Relaxed crystal structures

Sr2Bi2O5 (P-3), relaxed in r2SCAN+rVV10:
{"group": "P-3", "cell": {"a": 13.113, "c": 7.418}, "sites": [["Sr", "6g", 0.4292, 0.5735, 0.1232], ["Sr", "6g", 0.4227, 0.5656, 0.6258], ["Bi", "6g", 0.661, 0.8008, 0.3888], ["Bi", "6g", 0.665, 0.7929, 0.8619], ["O", "6g", 0.4905, 0.7665, 0.3702], ["O", "6g", 0.4969, 0.771, 0.875], ["O", "6g", 0.5893, 0.621, 0.3892], ["O", "6g", 0.5778, 0.6114, 0.8708], ["O", "6g", 0.7176, 0.8332, 0.1262]]}

Ba2Bi2O5 (P-3), relaxed in r2SCAN+rVV10:
{"group": "P-3", "cell": {"a": 14.237, "c": 8.321}, "sites": [["Ba", "6g", 0.4067, 0.5501, 0.1243], ["Ba", "6g", 0.4228, 0.5696, 0.6258], ["Bi", "6g", 0.6377, 0.7683, 0.3641], ["Bi", "6g", 0.6375, 0.7735, 0.8864], ["O", "6g", 0.4995, 0.7677, 0.4205], ["O", "6g", 0.495, 0.7651, 0.8354], ["O", "6g", 0.5602, 0.6034, 0.3636], ["O", "6g", 0.5658, 0.6085, 0.884], ["O", "6g", 0.599, 0.7811, 0.1258]]}

Ba2Bi2O5 (P-3), relaxed in r2SCAN:
{"group": "P-3", "cell": {"a": 14.648, "c": 8.635}, "sites": [["Ba", "6g", 0.4081, 0.5418, 0.1197], ["Ba", "6g", 0.4196, 0.5656, 0.6316], ["Bi", "6g", 0.6302, 0.7492, 0.366], ["Bi", "6g", 0.6247, 0.7719, 0.9137], ["O", "6g", 0.5179, 0.7646, 0.4768], ["O", "6g", 0.4956, 0.7795, 0.8582], ["O", "6g", 0.5412, 0.5891, 0.3623], ["O", "6g", 0.5561, 0.6117, 0.8896], ["O", "6g", 0.5735, 0.7632, 0.1466]]}

Sr2Bi2O5 (Pnma), relaxed in r2SCAN+rVV10:
{"group": "Pnma", "cell": {"a": 14.195, "b": 6.167, "c": 7.621}, "sites": [["Sr", "4c", 0.0539, 0.25, 0.1232], ["Sr", "4c", 0.0655, 0.25, 0.6267], ["Bi", "4c", 0.3069, 0.25, 0.3669], ["Bi", "4c", 0.3136, 0.25, 0.8853], ["O", "4c", 0.2558, 0.25, 0.6279], ["O", "8d", 0.0876, 0.5097, 0.3677], ["O", "8d", 0.0936, 0.5107, 0.8817]]}

SrBi2O4 (P21/m), relaxed in r2SCAN+rVV10:
{"group": "P2_1/m", "cell": {"a": 7.309, "b": 6.004, "c": 12.048, "beta": 107.86}, "sites": [["Sr", "2e", 0.1305, 0.25, 0.1027], ["Sr", "2e", 0.1601, 0.25, 0.7841], ["Bi", "2e", 0.0976, 0.25, 0.4222], ["Bi", "2e", 0.6426, 0.25, 0.6418], ["Bi", "2e", 0.6225, 0.25, -0.0043], ["Bi", "2e", 0.6103, 0.25, 0.3311], ["O", "4f", 0.84, 0.5055, 0.7079], ["O", "4f", 0.828, 0.4926, 0.0501], ["O", "4f", 0.8451, 0.4726, 0.38], ["O", "2e", 0.5189, 0.25, 0.7691], ["O", "2e", 0.5314, 0.25, 0.1547]]}

SrBi2O4 (P21/m), relaxed in r2SCAN+rVV10:
{"group": "P2_1/m", "cell": {"a": 7.415, "b": 5.976, "c": 11.838, "beta": 107.19}, "sites": [["Sr", "2e", 0.0124, 0.25, 0.3969], ["Sr", "2e", 0.3447, 0.25, 0.7185], ["Bi", "2e", 0.3238, 0.25, 0.1816], ["Bi", "2e", 0.6048, 0.25, 0.4896], ["Bi", "2e", 0.7031, 0.25, 0.0764], ["Bi", "2e", 0.9548, 0.25, 0.8424], ["O", "2e", 0.1004, 0.25, 0.0334], ["O", "2e", 0.6809, 0.25, 0.6735], ["O", "4f", 0.1109, 0.5032, 0.7891], ["O", "4f", 0.2207, 0.5061, 0.5425], ["O", "4f", 0.4918, 0.0243, 0.1245]]}

Sr3Bi4O9 (P21/m), relaxed in r2SCAN+rVV10:
{"group": "P2_1/m", "cell": {"a": 7.318, "b": 6.147, "c": 26.721, "beta": 104.03}, "sites": [["Sr", "2e", 0.0897, 0.25, 0.3281], ["Sr", "2e", 0.1234, 0.25, 0.1877], ["Sr", "2e", 0.1061, 0.25, 0.0429], ["Sr", "2e", 0.1347, 0.25, 0.9024], ["Sr", "2e", 0.1196, 0.25, 0.7574], ["Sr", "2e", 0.1517, 0.25, 0.6158], ["Bi", "2e", 0.15, 0.25, 0.4723], ["Bi", "2e", 0.6131, 0.25, 0.4276], ["Bi", "2e", 0.5973, 0.25, 0.2942], ["Bi", "2e", 0.6222, 0.25, 0.1479], ["Bi", "2e", 0.6121, 0.25, 0.0104], ["Bi", "2e", 0.6324, 0.25, 0.8638], ["Bi", "2e", 0.6259, 0.25, 0.7257], ["Bi", "2e", 0.6422, 0.25, 0.5762], ["O", "4f", 0.7926, 0.5006, 0.458], ["O", "4f", 0.7986, 0.4903, 0.3069], ["O", "4f", 0.8189, 0.4905, 0.1682], ["O", "4f", 0.8116, 0.4901, 0.0207], ["O", "4f", 0.8298, 0.4904, 0.8828], ["O", "4f", 0.8256, 0.4907, 0.7347], ["O", "4f", 0.8502, 0.4951, 0.5943], ["O", "2e", 0.4535, 0.25, 0.4815], ["O", "2e", 0.5034, 0.25, 0.2127], ["O", "2e", 0.5146, 0.25, 0.929], ["O", "2e", 0.5292, 0.25, 0.6449]]}

Sr3Bi4O9 (P1), relaxed in r2SCAN+rVV10:
{"group": "P1", "cell": {"a": 7.303, "b": 6.152, "c": 27.024, "alpha": 89.56, "beta": 104.23, "gamma": 90.55}, "sites": [["Sr", "1a", 0.115, 0.25, 0.3239], ["Sr", "1a", 0.1515, 0.2478, 0.1879], ["Sr", "1a", 0.1292, 0.251, 0.0452], ["Sr", "1a", 0.1559, 0.2524, 0.9066], ["Sr", "1a", 0.1358, 0.2472, 0.7646], ["Sr", "1a", 0.1609, 0.2332, 0.628], ["Sr", "1a", 0.9041, 0.7322, 0.6784], ["Sr", "1a", 0.8939, 0.7543, 0.8181], ["Sr", "1a", 0.915, 0.7524, 0.9609], ["Sr", "1a", 0.89, 0.7497, 0.0995], ["Sr", "1a", 0.9086, 0.7475, 0.2426], ["Sr", "1a", 0.8823, 0.7402, 0.3835], ["Bi", "1a", 0.1791, 0.1734, 0.4645], ["Bi", "1a", 0.6511, 0.2567, 0.4307], ["Bi", "1a", 0.6251, 0.2422, 0.2957], ["Bi", "1a", 0.6478, 0.2483, 0.1505], ["Bi", "1a", 0.6343, 0.2506, 0.014], ["Bi", "1a", 0.6521, 0.2543, 0.8689], ["Bi", "1a", 0.642, 0.2578, 0.7314], ["Bi", "1a", 0.639, 0.2267, 0.5856], ["Bi", "1a", 0.9326, 0.6944, 0.5379], ["Bi", "1a", 0.4157, 0.7196, 0.5552], ["Bi", "1a", 0.4024, 0.7482, 0.7065], ["Bi", "1a", 0.4005, 0.7521, 0.8544], ["Bi", "1a", 0.4106, 0.7521, 0.9925], ["Bi", "1a", 0.394, 0.7491, 0.1379], ["Bi", "1a", 0.407, 0.748, 0.2763], ["Bi", "1a", 0.3847, 0.7321, 0.4237], ["O", "1a", 0.812, 0.5201, 0.4674], ["O", "1a", 0.877, 0.0511, 0.4423], ["O", "1a", 0.8242, 0.4873, 0.3069], ["O", "1a", 0.8259, 0.0027, 0.3064], ["O", "1a", 0.8465, 0.4885, 0.1702], ["O", "1a", 0.8451, 0.0089, 0.1699], ["O", "1a", 0.8355, 0.4916, 0.0245], ["O", "1a", 0.834, 0.0115, 0.0241], ["O", "1a", 0.8505, 0.4946, 0.8884], ["O", "1a", 0.8489, 0.0144, 0.8878], ["O", "1a", 0.8513, 0.4863, 0.7491], ["O", "1a", 0.8324, 0.0096, 0.7381], ["O", "1a", 0.8573, 0.4871, 0.5926], ["O", "1a", 0.8497, 0.9996, 0.6055], ["O", "1a", 0.5177, 0.1324, 0.4836], ["O", "1a", 0.5312, 0.2467, 0.2153], ["O", "1a", 0.5362, 0.2526, 0.9337], ["O", "1a", 0.5838, 0.3556, 0.6541], ["O", "1a", 0.1934, 0.517, 0.5628], ["O", "1a", 0.2089, 0.8348, 0.4919], ["O", "1a", 0.2017, 0.5029, 0.6978], ["O", "1a", 0.2008, 0.981, 0.7016], ["O", "1a", 0.2039, 0.5092, 0.8381], ["O", "1a", 0.2, -0.0096, 0.8377], ["O", "1a", 0.2105, 0.5115, 0.9829], ["O", "1a", 0.2121, 0.9911, 0.9835], ["O", "1a", 0.1956, 0.5082, 0.1191], ["O", "1a", 0.1974, 0.9896, 0.1192], ["O", "1a", 0.2046, 0.5085, 0.2644], ["O", "1a", 0.2062, 0.9862, 0.2652], ["O", "1a", 0.1801, 0.4898, 0.401], ["O", "1a", 0.196, -0.0066, 0.3973], ["O", "1a", 0.3783, 0.9641, 0.6011], ["O", "1a", 0.5073, 0.7452, 0.7885], ["O", "1a", 0.5108, 0.749, 0.0736], ["O", "1a", 0.5025, 0.7451, 0.3575]]}
